Relaxed surfaces of Zr3SeS5 (Pnma)

Miller indices refer to the conventional cell with roughly a = 38.2 Å, b = 3.7 Å, c = 5.9 Å. A slab's termination, or an adsorbate's site, needn't be the most stable one. Unless it was free, the lattice is the bulk crystal's, which may come from another functional.

A (001) slab (40 S, 8 Se and 24 Zr atoms), relaxed in r2SCAN+rVV10:
72
Lattice="3.6984 0 0 0 38.2733 0 0 0 27.1737" pbc="T T F"
Se 0.925 32.463 7.503
S 0.925 0.57 7.736
S 2.774 3.718 7.684
S 0.925 6.904 7.676
S 2.774 35.666 7.71
S 2.774 29.121 7.793
Zr 0.925 30.18 8.967
Zr 0.925 4.67 9.071
Zr 0.925 36.593 9.136
Zr 2.774 1.489 9.199
Zr 2.774 7.86 9.158
Zr 2.774 33.392 9.19
S 0.925 9.389 9.922
Se 2.774 25.064 10.49
S 2.774 31.358 10.522
S 0.925 2.696 10.596
S 2.774 12.29 10.602
S 0.925 21.786 10.649
S 0.925 34.562 10.589
S 2.774 37.743 10.615
Se 2.774 5.894 10.745
S 0.925 15.44 10.677
S 2.774 18.593 10.684
S 0.925 28.361 10.923
Zr 0.925 11.148 11.966
Zr 2.774 14.379 12.075
Zr 0.925 17.565 12.145
Zr 2.774 20.742 12.075
Zr 0.925 23.939 12.086
Zr 2.774 27.185 12.13
S 2.774 9.869 13.114
S 0.925 19.696 13.541
S 2.774 22.875 13.505
S 0.925 26.031 13.519
Se 0.925 32.329 13.528
S 0.925 0.56 13.632
Se 0.925 13.193 13.646
S 2.774 16.478 13.557
S 2.774 35.614 13.617
S 2.774 3.738 13.669
S 0.925 6.895 13.655
S 2.774 29.006 14.06
Zr 2.774 8.048 15.044
Zr 0.925 36.701 15.029
Zr 2.774 1.606 15.099
Zr 0.925 4.802 15.088
Zr 2.774 33.516 15.098
Zr 0.925 30.285 15.208
S 0.925 9.224 16.251
Se 2.774 25.031 16.429
S 0.925 2.65 16.525
S 0.925 34.576 16.496
S 2.774 37.729 16.49
S 0.925 15.425 16.585
S 2.774 18.606 16.559
S 0.925 21.833 16.577
S 2.774 31.427 16.571
Se 2.774 5.927 16.683
S 2.774 12.221 16.652
S 0.925 28.526 17.252
Zr 2.774 14.255 17.984
Zr 0.925 17.456 18.038
Zr 2.774 20.626 17.975
Zr 2.774 26.997 18.016
Zr 0.925 23.807 18.103
Zr 0.925 11.044 18.207
S 2.774 9.985 19.381
S 0.925 19.707 19.438
S 2.774 16.529 19.464
S 2.774 22.855 19.489
S 0.925 26.04 19.497
Se 0.925 13.327 19.67
